Relaxed structures from a DFT study of an O vacancy holding one H in amorphous In-W oxide (In:W = 14:1)

They can include metastable forms and reference structures, such as a clean host or a free molecule. Learned potentials proposed many of the starting structures, and made any amorphous part.

A periodic cell (HIn56O95W4, charge +1), relaxed in r2SCAN:
156
Lattice="12.7954 0 0 0 12.7954 0 0 0 12.7954" pbc="T T T"
O 1.662 1.645 0.227
O 7.237 2.303 0.197
O 0.217 8.281 0.286
O 8.26 12.298 0.426
O 0.364 4.971 0.517
O 5.065 12.701 0.476
In 1.557 6.746 0.774
O 9.825 9.797 0.768
In 1.155 10.047 0.939
O 4.479 10.003 0.881
O 5.552 7.078 1.027
In 11.147 8.219 1.08
O 4.055 2.797 1.195
In 5.065 4.801 1.186
In 0.366 0.404 1.341
In 6.784 0.68 1.421
In 1.837 3.43 1.396
O 11.048 0.267 1.477
O 7.223 4.946 1.469
O 9.886 6.453 1.509
In 11.362 4.294 1.557
O 2.885 5.301 1.56
O 9.677 2.999 1.718
In 7.675 6.932 1.842
In 8.058 10.603 1.781
O 12.71 2.674 1.935
O 1.942 11.683 1.931
O 2.288 8.368 1.991
In 4.432 8.389 2.18
O 12.025 10.35 2.348
In 4.349 11.577 2.265
O 6.463 11.747 2.642
In 8.011 3.545 2.746
O 7.536 8.808 2.731
O 11.76 7.969 3.084
O 6.617 1.969 3.226
O 3.579 0.417 3.293
In 4.372 2.339 3.291
O 4.98 4.466 3.361
O 0.16 0.443 3.526
O 8.942 11.731 3.456
In 10.764 12.677 3.462
O 2.319 3.211 3.578
O 11.565 4.801 3.552
In 10.349 6.532 3.633
In 2.946 5.281 3.687
O 3.976 9.871 3.683
O 3.99 7.12 3.901
In 12.405 2.51 3.966
W 11.979 9.715 4.039
O 1.291 6.531 4.075
O 8.318 6.494 4.142
In 1.893 12.237 4.149
In 2.244 8.399 4.207
O 0.995 10.116 4.261
O 10.634 1.605 4.597
O 8.504 3.619 4.773
O 10.087 8.878 4.767
O 11.344 11.158 4.842
In 7.438 12.22 4.76
In 7.939 8.596 4.875
O 5.449 12.148 5.106
In 12.76 5.674 5.338
In 6.667 2.751 5.407
In 5.204 6.191 5.401
O 6.011 8.107 5.393
In 5.133 10.051 5.427
O 4.608 2.28 5.523
O 0.293 3.563 5.559
O 10.785 6.344 5.715
O 12.352 8.476 5.657
O 2.073 0.903 5.766
In 2.422 3.008 5.787
O 3.202 4.979 5.84
O 7.305 10.397 5.955
O 3.195 11.288 5.964
In 8.723 5.321 6.053
O 7.905 1.147 6.184
O 6.441 4.692 6.17
In 4.25 0.381 6.421
O 2.171 8.706 6.407
In 9.954 1.992 6.475
W 10.754 8.278 6.554
O 8.894 7.692 6.74
O 10.247 4.009 7.105
O 0.972 11.288 7.135
O 10.585 9.87 7.314
W 2.421 10.224 7.315
O 0.575 5.581 7.362
O 11.897 1.521 7.481
O 4.785 6.443 7.478
In 1.051 0.621 7.612
O 4.508 9.838 7.559
In 12.433 3.699 7.679
O 1.63 2.906 7.775
In 2.625 5.785 7.763
O 5.809 12.661 7.881
O 7.985 5.397 8.129
O 11.287 7.415 8.143
In 6.607 10.642 8.107
O 3.29 0.783 8.302
In 5.875 4.853 8.35
In 7.568 0.944 8.425
O 9.427 1.859 8.625
O 8.316 11.7 8.691
In 8.341 7.341 8.789
O 6.542 2.958 8.878
O 2.727 7.517 8.875
In 4.801 8.04 8.866
O 6.827 8.721 8.959
In 9.417 4.019 9.125
O 2.308 10.314 9.143
In 10.154 10.829 9.137
O 3.675 4.479 9.185
In 2.708 2.54 9.496
In 11.425 1.214 9.624
O 11.82 11.901 9.637
In 4.743 0.175 9.731
O 0.909 0.933 9.736
O 11.596 3.437 9.653
O 9.716 8.722 9.743
O 9.799 6.065 9.925
W 11.438 7.495 10.044
O 12.602 8.825 10.137
O 5.707 6.375 10.209
O 12.573 6.148 10.295
O 5.63 11.142 10.278
O 6.882 0.76 10.468
In 2.041 8.364 10.595
In 1.044 11.771 10.671
O 4.392 2.088 10.82
O 4.328 8.69 10.9
In 6.482 2.756 11.026
O 8.398 3.83 11.037
O 9.432 11.037 11.123
O 1.638 3.404 11.154
In 4.032 5.311 11.163
O 3.151 12.426 11.157
In 12.571 4.351 11.313
In 7.397 11.709 11.332
O 10.49 1.091 11.517
H 1.513 2.601 11.745
O 2.431 6.607 11.679
In 4.129 10.622 11.746
O 10.686 7.552 11.812
In 8.997 9.034 11.761
O 2.002 10.069 11.782
In 5.994 7.888 11.853
In 9.243 5.654 11.958
O 10.722 4.229 12.332
O 7.09 9.742 12.293
O 7.956 7.193 12.364
In 9.332 2.433 12.526
O 12.749 11.726 12.54
In 3.634 1.193 12.609
In 10.579 11.998 12.584

A periodic cell (HIn56O95W4, charge +1), relaxed in HSE06:
156
Lattice="12.7954 0 0 0 12.7954 0 0 0 12.7954" pbc="T T T"
O 1.657 1.645 0.245
O 7.259 2.284 0.165
O 0.197 8.28 0.33
O 8.239 12.273 0.447
O 0.36 4.959 0.497
O 5.062 12.751 0.523
In 1.542 6.741 0.749
O 9.823 9.801 0.76
In 1.153 10.041 0.937
O 4.432 10.03 0.876
O 5.554 7.124 1.03
In 11.127 8.224 1.096
O 4.02 2.811 1.199
In 5.029 4.821 1.196
In 0.363 0.395 1.341
In 6.796 0.687 1.431
In 1.826 3.431 1.404
O 11.054 0.238 1.481
O 7.172 4.976 1.523
O 9.882 6.476 1.536
In 11.362 4.306 1.554
O 2.844 5.31 1.581
O 9.659 3.041 1.693
In 7.684 6.951 1.808
In 8.122 10.628 1.847
O 12.7 2.694 1.945
O 1.906 11.68 1.931
O 2.271 8.355 1.99
In 4.39 8.395 2.16
In 4.383 11.581 2.274
O 12.022 10.345 2.368
O 6.487 11.744 2.65
In 8.002 3.563 2.732
O 7.644 8.8 2.738
O 11.732 7.991 3.101
O 6.602 1.999 3.189
O 3.587 0.403 3.291
In 4.352 2.342 3.28
O 4.934 4.467 3.356
O 0.168 0.47 3.521
O 11.565 4.813 3.543
O 8.954 11.782 3.489
In 10.784 12.696 3.472
O 2.31 3.213 3.587
In 10.361 6.534 3.648
In 2.926 5.285 3.701
O 3.993 9.866 3.671
O 3.97 7.121 3.908
In 12.402 2.528 3.965
W 11.979 9.724 4.049
O 1.288 6.53 4.131
In 1.891 12.252 4.128
O 8.355 6.486 4.197
In 2.233 8.394 4.209
O 0.996 10.112 4.261
O 10.654 1.611 4.615
O 8.476 3.619 4.75
O 10.102 8.914 4.803
O 11.361 11.173 4.836
In 7.447 12.204 4.795
In 7.955 8.571 4.885
O 5.466 12.129 5.125
O 6.017 8.09 5.348
In 6.66 2.746 5.384
In 12.757 5.669 5.373
In 5.198 6.188 5.398
In 5.142 10.032 5.411
O 4.616 2.256 5.505
O 0.288 3.561 5.561
O 10.804 6.361 5.729
O 12.356 8.495 5.663
O 2.081 0.896 5.769
In 2.417 2.996 5.783
O 3.196 4.958 5.852
O 7.301 10.373 5.94
In 8.733 5.299 6.035
O 3.209 11.294 5.971
O 7.901 1.154 6.177
O 6.423 4.675 6.156
In 4.263 0.373 6.421
O 2.179 8.726 6.407
In 9.962 1.974 6.485
W 10.772 8.302 6.565
O 8.923 7.739 6.751
O 10.243 3.989 7.093
O 1 11.297 7.168
O 10.637 9.875 7.344
W 2.441 10.232 7.306
O 0.59 5.541 7.381
O 11.902 1.511 7.494
O 4.8 6.423 7.474
O 4.529 9.82 7.532
In 1.064 0.622 7.61
In 12.442 3.673 7.685
O 1.637 2.881 7.776
In 2.636 5.76 7.769
O 5.811 12.646 7.893
O 7.999 5.41 8.092
In 6.614 10.632 8.086
O 11.289 7.425 8.15
O 3.317 0.8 8.306
In 5.896 4.849 8.332
In 7.574 0.919 8.421
O 9.419 1.853 8.611
O 8.329 11.687 8.615
In 8.354 7.353 8.763
O 6.551 2.97 8.892
O 2.752 7.481 8.872
In 4.808 8.029 8.851
O 6.826 8.711 8.917
In 9.415 4.018 9.102
O 2.367 10.28 9.123
In 10.135 10.834 9.146
O 3.675 4.477 9.201
In 2.73 2.546 9.492
In 11.427 1.208 9.624
O 11.586 3.428 9.646
In 4.738 0.164 9.738
O 0.905 0.895 9.72
O 11.779 11.903 9.689
O 9.717 8.729 9.753
O 9.783 6.077 9.896
W 11.43 7.5 10.042
O 12.613 8.792 10.134
O 5.707 6.381 10.204
O 12.527 6.138 10.309
O 5.611 11.152 10.307
O 6.896 0.733 10.454
In 2.059 8.362 10.563
In 1.031 11.786 10.697
O 4.402 2.07 10.827
O 4.33 8.683 10.887
In 6.502 2.722 11.012
O 8.411 3.836 11.015
O 1.597 3.359 11.124
O 9.394 11.056 11.126
In 4.04 5.333 11.164
O 3.147 12.42 11.179
In 12.559 4.342 11.305
In 7.361 11.694 11.376
O 10.495 1.121 11.523
H 1.49 2.577 11.734
O 2.428 6.626 11.673
In 4.096 10.601 11.73
O 10.675 7.561 11.806
In 5.994 7.875 11.839
In 8.995 9.042 11.765
O 1.971 10.059 11.762
In 9.249 5.668 11.909
O 7.079 9.701 12.233
O 10.717 4.262 12.332
O 7.96 7.175 12.362
In 9.337 2.469 12.509
O 12.737 11.737 12.537
In 3.627 1.201 12.616
In 10.578 12.025 12.555
